Relaxed surfaces of LiCu2F5 (C2/c)

Miller indices refer to the conventional cell with roughly a = 10.2 Å, b = 5.1 Å, c = 7.2 Å, beta = 111.3°. A slab's termination, or an adsorbate's site, needn't be the most stable one. Unless it was free, the lattice is the bulk crystal's, which may come from another functional.

A (51-2) slab (24 Cu, 60 F and 12 Li atoms), relaxed in r2SCAN:
96
Lattice="7.667 0 0 1.5542 12.0945 0 0 0 24.9792" pbc="T T F"
F 6.985 6.406 6.768
F 5.625 8.909 6.776
F 6.983 1.308 7.37
F 4.789 2.916 7.466
F 2.94 8.339 7.516
Cu 7.046 8.002 7.603
F 2.078 2.931 7.706
Li 8.192 5.561 7.842
Cu 4.285 9.671 7.791
Cu 3.487 4.103 8.027
F 7.978 9.539 8.158
Cu 5.43 1.394 8.339
Li 1.717 12.034 8.258
F 2.865 10.683 8.393
F 7.393 4.157 8.547
F 2.283 5.437 8.491
F 5.417 10.906 8.758
F 4.779 5.358 8.854
Cu 0.681 2.648 8.993
F 7.902 7.082 9.133
Cu 1.926 8.762 9.067
F 1.267 0.931 9.418
F 7.81 12.049 9.381
F 3.977 1.428 9.592
Li 7.046 10.217 9.814
Li 6.157 4.272 9.938
F 3.306 7.83 10.073
Cu 4.442 12.038 10.094
F 6.772 2.43 10.213
Cu 3.528 5.868 10.191
F 6.038 8.672 10.302
F 8.726 9.488 10.562
F 1.95 3.351 10.76
Cu 6.824 7.068 10.802
F 3.702 10.528 10.999
Cu 6.064 0.88 11.098
F 4.515 4.338 11.139
F 7.229 5.276 11.107
F 6.474 11.444 11.434
Li 4.482 8.648 11.547
F 2.296 5.912 11.61
Li 3.592 2.575 11.728
F 5.146 6.802 11.915
F 0.122 0.079 11.953
F 2.799 0.84 12.072
Cu 1.169 4.353 12.114
Cu 2.059 10.367 12.144
F 5.351 1.959 12.435
F 7.933 7.649 12.535
Cu 5.111 11.335 12.826
Cu 4.446 5.256 12.856
F 2.817 8.767 12.898
F 5.495 9.529 13.017
F 0.47 2.806 13.056
Li 2.025 7.033 13.243
Li 1.135 0.959 13.422
F 3.319 3.696 13.361
F 8.364 10.258 13.537
F 1.101 5.27 13.831
F 6.054 4.332 13.862
Cu 7.219 8.728 13.871
F 3.468 11.174 13.971
Cu 6.458 2.541 14.168
F 3.665 6.257 14.21
F 4.556 0.119 14.408
F 7.243 0.936 14.667
Cu 2.085 3.739 14.779
F 6.51 7.178 14.755
F 2.31 1.777 14.896
Cu 2.726 9.665 14.877
Li 7.125 5.337 15.03
Li 7.79 11.486 15.156
F 1.638 8.181 15.381
F 4.348 8.679 15.548
F 7.026 9.652 15.589
F 5.379 2.525 15.836
Cu 3.689 0.845 15.903
Cu 4.932 6.962 15.975
F 0.834 4.25 16.115
F 1.751 10.798 16.212
F 5.887 5.453 16.422
F 3.329 4.171 16.478
Cu 7.85 8.213 16.631
F 4.303 11.019 16.578
Li 5.451 9.668 16.711
F 5.304 0.068 16.813
Cu 2.125 5.506 16.942
Li 5.089 4.047 17.125
Cu 2.883 12.033 17.18
F 3.533 6.68 17.26
Cu 6.234 1.606 17.366
F 2.675 1.269 17.454
F 8.49 6.69 17.505
F 6.295 8.299 17.598
F 7.656 0.701 18.194
F 6.297 3.203 18.199

A (310) slab (16 Cu, 40 F and 8 Li atoms), relaxed in r2SCAN with the first 26 atoms held:
64
Lattice="6.9753 0 0 1.6815 8.9876 0 0 0 24.3555" pbc="T T F"
F 3.425 8.09 10.208
Cu 2.859 6.212 10.516
Cu 6.347 6.167 10.486
Li 0 0 10.8
Li 3.488 0 10.8
F 0.583 2.002 10.846
F 8.074 6.985 10.755
Cu 2.31 2.821 11.115
Cu 5.798 2.775 11.085
F 5.231 0.898 11.393
F 6.537 4.413 11.633
F 4.071 3.344 11.732
F 5.607 7.315 11.776
F 2.904 0.83 12.623
F 3.049 5.847 12.579
F 2.12 8.748 12.722
F 1.744 3.276 12.963
Cu 4.665 1.353 13.24
Cu 1.178 1.399 13.271
F 6.392 2.172 13.509
Li 3.488 4.174 13.555
Li 6.975 4.174 13.555
F 7.558 6.176 13.601
Cu 5.798 6.949 13.839
Cu 2.31 6.995 13.87
F 5.231 5.072 14.147
F 4.802 6.376 7.171
F 2.135 0.388 7.332
F 4.66 1.46 7.258
F 3.271 3.869 7.625
Cu 2.858 2.043 7.655
F 1.01 2.738 7.894
Cu 6.291 1.95 7.957
F 2.262 6.768 7.991
Li 4.796 4.795 8.134
Li 1.64 4.581 8.257
Cu 4.04 7.613 8.271
Cu 7.54 7.489 8.401
F 6.622 0.175 8.737
F 6.984 5.675 8.655
F 5.63 3.346 9.02
F 5.839 8.103 8.995
F 3.051 1.685 9.834
F 4.575 5.635 9.914
F 2.064 4.577 10.074
F 6.593 8.584 14.281
F 4.082 7.526 14.443
F 3.924 2.489 14.521
F 1.343 0.826 15.336
F 2.814 5.058 15.356
F 7.324 4.001 15.622
F 1.675 7.487 15.701
Cu 1.116 5.673 15.954
Cu 4.617 5.549 16.081
Li 7.013 8.579 16.099
Li 3.858 8.364 16.224
Cu 0.681 2.225 16.395
F 6.395 6.398 16.362
F 5.962 1.436 16.459
F 3.701 0.304 16.731
Cu 4.114 2.131 16.701
F 4.835 3.787 17.023
F 2.312 2.713 17.096
F 3.854 6.78 17.186

A (311) slab (20 Cu, 50 F and 10 Li atoms, net moment 0.4 μB), relaxed in r2SCAN with the first 23 atoms held:
80
Lattice="8.5828 0 0 -3.0044 8.6359 0 0 0 25.5152" pbc="T T F"
F 5.154 5.349 10.677
Cu -0.516 1.505 10.864
F 1.372 1.906 10.868
F 2.899 6.875 10.926
Cu 6.073 6.857 11.456
Li -0.08 4.995 11.73
Cu 2.35 3.134 12.003
F 5.525 3.116 12.534
F -1.531 8.085 12.591
Cu 0.357 8.485 12.595
F 3.269 4.642 12.782
F 0.711 6.544 12.813
F 7.737 1.047 12.89
F 0.777 3.638 12.898
Li 2.755 6.661 12.894
F 5.245 0.043 13.007
F 4.799 6.777 12.976
Cu 5.153 4.836 13.194
F -1.542 5.236 13.197
F 2.989 1.569 13.255
Cu 6.164 1.551 13.786
Li 5.589 8.326 14.059
Cu -0.563 6.464 14.333
Li 3.14 6.845 7.574
F 3.965 8.486 7.58
F -2.324 6.883 7.728
Cu 6.408 1.579 8.101
F -0.351 2.05 8.138
F -0.692 5.05 8.103
Cu 5.94 5.116 8.234
F 4.07 5.445 8.232
Li 0.257 0.044 8.29
F 2.163 0.143 8.291
F 2.108 3.078 8.285
F 4.695 0.915 8.395
Cu -0.467 6.971 8.399
F 1.485 6.928 8.456
F 5.759 3.298 8.625
Cu 0.548 3.472 9.126
Li 2.917 1.585 9.274
Cu 2.173 8.268 9.806
F 5.405 8.41 10.118
F 1.399 4.773 10.274
Cu 3.282 5.096 10.27
F -1.007 6.374 10.438
F 6.23 1.24 10.48
F 3.658 3.182 10.517
F -0.862 3.438 10.528
F 3.514 0.285 10.627
Li 5.599 3.096 10.688
F 7.197 2.754 14.928
Cu 0.463 3.173 14.911
Li 3.062 1.324 15.122
F 0.166 8.016 15.127
F 0.857 1.264 15.187
F 4.915 1.643 15.214
F 4.727 4.55 15.181
F 2.478 6.559 15.168
F 2.317 3.447 15.314
F -2.144 6.842 15.266
F 4.239 8.525 15.309
F 0.072 4.893 15.542
Cu 3.183 4.937 16.225
Li 5.445 3.108 16.336
Cu 2.725 8.034 16.356
Cu 8.134 1.027 16.597
F 2.775 1.145 17.125
F 4.17 6.214 17.234
F 6.464 4.296 17.323
Li -0.203 4.521 17.384
Cu 6.05 6.118 17.355
F 6.498 0.813 17.47
Cu -0.39 7.96 17.481
F 0.34 2.461 17.634
F 3.974 3.369 17.57
F 1.439 7.674 17.639
F -2.318 8.062 17.631
Cu 2.213 2.847 17.675
F 1.758 4.673 17.659
F -0.718 6.202 18.022

A (510) slab (24 Cu, 60 F and 12 Li atoms), relaxed in r2SCAN:
96
Lattice="6.9753 0 0 1.6815 13.4468 0 0 0 25.9413" pbc="T T F"
F 4.722 10.194 7.15
F 2.234 10.858 7.886
F 4.547 5.531 8.056
F 3.094 7.871 8.185
Cu 3.998 11.52 8.156
Cu 7.502 11.621 8.209
F 8.152 13.305 8.319
Li 4.688 8.771 8.398
F 2.271 4.278 8.495
Cu 2.783 6.037 8.49
F 5.719 12.243 8.584
Cu 6.174 5.904 8.835
F 0.948 6.64 8.765
Li 1.45 8.539 8.781
F 6.959 9.843 8.797
F 3.187 1.443 8.936
F 6.606 4.085 9.027
F 5.604 7.538 9.543
F 0.611 1.821 9.843
Cu 5.831 2.583 9.792
Cu 2.367 2.809 9.796
F 3.406 12.425 9.797
F 4.509 9.986 10.019
Li 3.475 0.04 10.166
Li 1.72 13.435 10.168
F 4.264 3.461 10.438
F 2.004 9.003 10.509
Cu 6.295 10.644 10.475
Cu 2.809 10.704 10.56
F 8.039 11.512 10.63
F 5.271 0.957 10.664
F 3.08 6.1 10.745
F 1.711 3.676 11.514
F 5.565 11.978 11.55
F 7.532 6.563 11.647
Cu 5.775 7.391 11.708
F 2.903 1.214 11.768
Cu 2.317 7.417 11.804
Li 3.509 4.622 11.934
F 6.495 9.112 11.889
F 0.469 0.157 12.172
Cu 4.667 1.844 12.302
Cu 1.185 1.894 12.263
Li 7.019 4.616 12.271
F 4.078 8.081 12.299
F 6.409 2.739 12.357
F 5.265 5.635 12.419
F 3.069 10.721 12.643
F 3.908 3.229 13.297
F 1.711 8.317 13.522
F 2.898 5.87 13.643
F 7.543 11.212 13.583
Cu 2.309 12.108 13.637
Li 6.933 9.336 13.67
Cu 5.791 12.057 13.676
F 4.826 0.348 13.768
Li 3.468 9.33 14.006
F 7.456 4.839 14.052
Cu 4.66 6.535 14.137
Cu 1.2 6.561 14.231
F 4.073 12.737 14.171
F 6.42 7.388 14.294
F 1.411 1.973 14.39
F 5.266 10.275 14.426
F 3.897 7.851 15.196
F 5.913 2.439 15.31
F 1.706 12.994 15.277
Cu 4.168 3.247 15.379
F 4.972 4.948 15.431
Cu 0.681 3.307 15.464
F 2.714 10.49 15.503
Li 1.82 0.464 15.773
Li 5.257 0.516 15.772
F 2.467 3.965 15.921
F 3.57 1.526 16.143
Cu 4.611 11.142 16.144
Cu 8.121 11.367 16.146
F 6.367 12.13 16.098
F 1.372 6.412 16.398
F 7.344 9.864 16.908
F 3.791 12.508 17.004
F 6.993 4.108 17.143
Cu 7.778 8.046 17.104
Li 5.526 5.412 17.159
F 6.028 7.311 17.176
F 1.257 1.708 17.356
F 4.705 9.673 17.447
Li 2.288 5.179 17.542
Cu 4.193 7.914 17.451
F 5.8 0.646 17.622
Cu 6.45 2.33 17.731
Cu 2.978 2.431 17.783
F 3.882 6.081 17.756
F 2.429 8.42 17.884
F 4.743 3.093 18.055
F 2.254 3.756 18.791

A (100) slab (12 Cu, 30 F and 6 Li atoms), relaxed in r2SCAN with the first 16 atoms held:
48
Lattice="5.001 0 0 0 6.9753 0 0 0 27.9265" pbc="T T F"
Li 2.5 1.681 12.02
F 3.576 3.425 12.02
Li 2.5 5.169 12.02
F 1.425 6.913 12.02
F 0.804 2.265 13.085
F 4.197 5.752 13.085
Cu 0.027 0.504 13.312
Cu 4.974 3.991 13.312
F 3.359 1.243 13.756
F 1.642 4.731 13.756
F 0.859 0.314 15.235
F 4.142 3.801 15.235
Cu 2.528 1.053 15.679
Cu 2.473 4.541 15.679
F 1.696 2.78 15.906
F 3.305 6.267 15.906
F 0.844 1.899 7.22
F 4.158 5.386 7.22
Li 4.995 0.271 7.547
Li 0.007 3.758 7.547
F 3.244 0.678 7.964
F 1.758 4.166 7.964
Cu 2.375 2.359 8.23
Cu 2.627 5.846 8.23
F 3.985 3.066 8.896
F 1.017 6.554 8.895
F 1.612 2.131 10.248
F 3.389 5.619 10.248
Cu 4.968 2.841 10.754
Cu 0.033 6.328 10.753
F 4.187 1.079 10.97
F 0.814 4.567 10.97
Li 0 3.355 16.937
Li 0 6.843 16.937
F 3.925 1.616 16.966
F 1.076 5.104 16.967
F 1.694 0.44 18.038
F 3.307 3.928 18.035
Cu 2.553 2.154 18.308
Cu 2.449 5.642 18.308
F 0.871 2.957 18.686
F 4.131 6.445 18.686
F 3.067 2.076 20.288
F 1.936 5.561 20.288
Cu 4.844 2.617 20.354
Cu 0.16 6.105 20.353
F 0.498 0.919 20.676
F 4.506 4.407 20.675

A (112) slab (20 Cu, 50 F and 10 Li atoms), relaxed in r2SCAN with the first 26 atoms held:
80
Lattice="5.7953 0 0 2.2917 11.9767 0 0 0 25.9985" pbc="T T F"
F 5.753 1.922 11.22
F 6.276 11.246 11.246
F 2.872 6.63 11.254
F 4.944 8.863 11.402
F 1.492 4.166 11.465
F 4.437 4.047 12.046
F 3.277 11.326 12.108
F 3.057 1.583 12.257
F 5.971 6.291 12.29
F 1.944 8.944 12.265
Cu 4.101 5.812 12.752
Cu 5.223 11.759 12.779
Li 4.783 2.225 12.999
Li 5.929 8.213 12.999
Cu 6.635 4.667 13.219
Cu 7.758 10.614 13.246
F 0.714 2.867 13.742
F 4.119 7.483 13.734
F 5.887 10.135 13.708
F 2.786 5.1 13.89
F 5.13 0.402 13.953
F 2.279 0.284 14.534
F 6.914 7.563 14.596
F 3.191 9.796 14.745
F 3.813 2.528 14.778
F 5.582 5.18 14.753
F 1.897 9.002 7.103
F 4.171 4.479 7.234
F 5.752 6.824 7.2
F 3.461 11.621 7.324
F 2.319 1.852 7.368
Cu 1.685 7.349 7.804
Cu 0.535 1.339 7.926
Cu 2.937 0.118 8.041
Li 2.715 3.68 7.979
Li 3.314 9.797 8.005
Cu 4.204 6.104 8.065
F 2.245 5.655 8.49
F 4.71 0.602 8.572
F 5.302 10.327 8.604
F 6.095 3.019 8.721
F 3.605 7.833 8.772
F 3.203 3.053 9.674
F 1.705 0.729 9.808
F 5.257 5.371 9.779
F 6.734 7.824 9.762
F 2.451 10.043 9.809
Cu 5.121 3.578 10.294
Cu 6.301 9.573 10.299
Li 6.925 6.027 10.521
Li 2.385 11.935 10.582
Cu 3.029 8.388 10.69
Cu 1.82 2.386 10.764
Cu 1.952 2.064 15.234
Cu 3.035 8.038 15.308
Li 3.68 4.492 15.415
Li 4.934 10.4 15.477
Cu 4.446 0.872 15.704
Cu 5.558 6.854 15.699
F 2.068 3.721 16.191
F 3.614 6.383 16.19
F 5.126 8.603 16.237
F 6.602 11.056 16.22
F 0.568 1.399 16.324
F 2.458 8.593 17.223
F 3.475 1.432 17.279
F 4.858 3.849 17.427
F 6.559 6.101 17.395
F 3.82 10.772 17.507
Cu 7.655 10.322 17.934
Li 1.058 0.77 18.018
Cu 0.836 4.333 17.958
Li 2.749 6.63 17.992
Cu 3.238 3.112 18.072
Cu 4.38 9.079 18.193
F 1.454 2.598 18.631
F 2.604 4.806 18.676
F 6.108 9.604 18.798
F 7.691 11.947 18.767
F 4.167 7.426 18.894

A (101) slab (20 Cu, 50 F and 10 Li atoms), relaxed in r2SCAN:
80
Lattice="5.001 0 0 0 14.3144 0 0 0 26.2013" pbc="T T F"
F 0.934 1.813 7.301
F 3.698 3.97 7.486
F 3.71 10.592 7.696
Cu 2.43 2.68 7.773
F 0.755 5.919 8.064
F 1.583 13.408 8.074
Li 0.242 0.44 8.316
Cu 2.633 11.949 8.388
Li 2.252 6.863 8.529
F 3.474 1.199 8.558
F 3.776 8.077 8.67
Cu 0.011 4.362 8.813
Cu 4.886 9.587 8.768
F 1.058 10.992 8.999
F 1.698 3.729 9.317
F 4.008 13.075 9.267
F 3.333 5.809 9.624
F 1.158 8.317 9.596
Cu 2.665 0.065 9.893
F 1.036 1.017 9.946
Cu 4.742 6.996 9.985
F 4.239 3.387 10.291
F 3.534 10.575 10.373
Li 0.095 12.024 10.602
Li 2.505 4.595 10.806
F 0.773 5.796 11.038
F 1.821 12.981 10.952
Cu 0.075 2.076 11.413
Cu 2.568 9.295 11.387
F 3.414 1.218 11.56
F 4.143 8.319 11.55
F 1.157 10.567 11.811
F 1.452 3.422 12.017
F 4.24 12.741 12.17
F 3.368 5.524 12.287
Cu 2.567 11.893 12.335
Cu 0.025 4.688 12.466
F 1.718 8.147 12.676
F 0.855 1.03 12.84
Li 2.556 2.09 13.096
Li 0.039 9.322 13.097
F 4.199 3.269 13.505
F 3.342 10.502 13.46
Cu 2.529 6.758 13.768
Cu 0.012 13.871 13.782
F 0.831 5.927 13.924
F 1.677 13.037 13.856
F 3.596 0.819 14.26
F 3.937 8.118 14.339
F 0.919 10.262 14.673
F 1.626 3.125 14.846
Cu 2.524 9.348 14.783
Cu 4.961 2.174 14.884
F 3.268 5.709 15.128
F 4.242 12.726 15.146
Li 2.536 13.885 15.411
Li 4.926 6.54 15.465
F 1.608 8.006 15.822
F 0.75 0.852 15.993
Cu 0.225 11.531 16.288
F 3.938 3.087 16.367
Cu 2.34 4.056 16.378
F 1.679 12.659 16.522
F 3.843 10.2 16.637
F 0.955 5.444 16.733
F 3.249 0.459 16.939
F 4.033 7.498 17.125
Cu 2.349 6.655 17.276
Cu 0.113 8.95 17.533
Cu 4.919 14.209 17.485
F 1.175 10.487 17.675
F 3.221 5.042 17.836
Li 2.672 11.695 17.761
F 1.355 2.943 17.982
Li 4.659 3.678 18.042
F 4.207 12.588 18.149
Cu 2.442 1.482 18.529
F 1.32 7.899 18.457
F 1.286 0.059 18.746
F 3.911 2.361 19.06

A (100) slab (12 Cu, 30 F and 6 Li atoms), relaxed in r2SCAN:
48
Lattice="5.001 0 0 0 6.9753 0 0 0 27.5127" pbc="T T F"
F 4.11 0.471 7.082
F 0.892 3.959 7.081
Cu 2.535 1.181 7.61
Cu 2.466 4.669 7.61
F 3.299 2.943 7.683
F 1.701 6.431 7.684
Li 4.996 3.468 8.683
Li 0.005 6.955 8.684
F 1.098 1.762 8.786
F 3.902 5.25 8.787
F 3.282 0.593 9.917
F 1.718 4.081 9.917
Cu 2.475 2.325 10.131
Cu 2.525 5.813 10.131
F 4.167 3.055 10.513
F 0.833 6.543 10.513
F 1.642 2.12 12.035
F 3.36 5.608 12.035
Cu 4.967 2.87 12.453
Cu 0.034 6.357 12.453
F 4.2 1.107 12.68
F 0.801 4.594 12.68
Li 2.501 1.681 13.756
F 3.576 3.425 13.756
Li 2.501 5.169 13.757
F 1.425 6.913 13.756
F 0.801 2.256 14.832
F 4.2 5.744 14.832
Cu 0.034 0.493 15.06
Cu 4.967 3.981 15.06
F 3.36 1.243 15.478
F 1.642 4.73 15.478
F 0.833 0.308 17
F 4.167 3.795 16.999
Cu 2.525 1.038 17.382
Cu 2.475 4.525 17.382
F 1.718 2.77 17.596
F 3.282 6.258 17.596
F 3.902 1.601 18.726
F 1.098 5.088 18.726
Li 4.996 3.383 18.83
Li 0.005 6.871 18.829
F 1.701 0.42 19.828
F 3.299 3.908 19.829
Cu 2.466 2.182 19.903
Cu 2.535 5.67 19.903
F 0.892 2.891 20.432
F 4.11 6.38 20.431
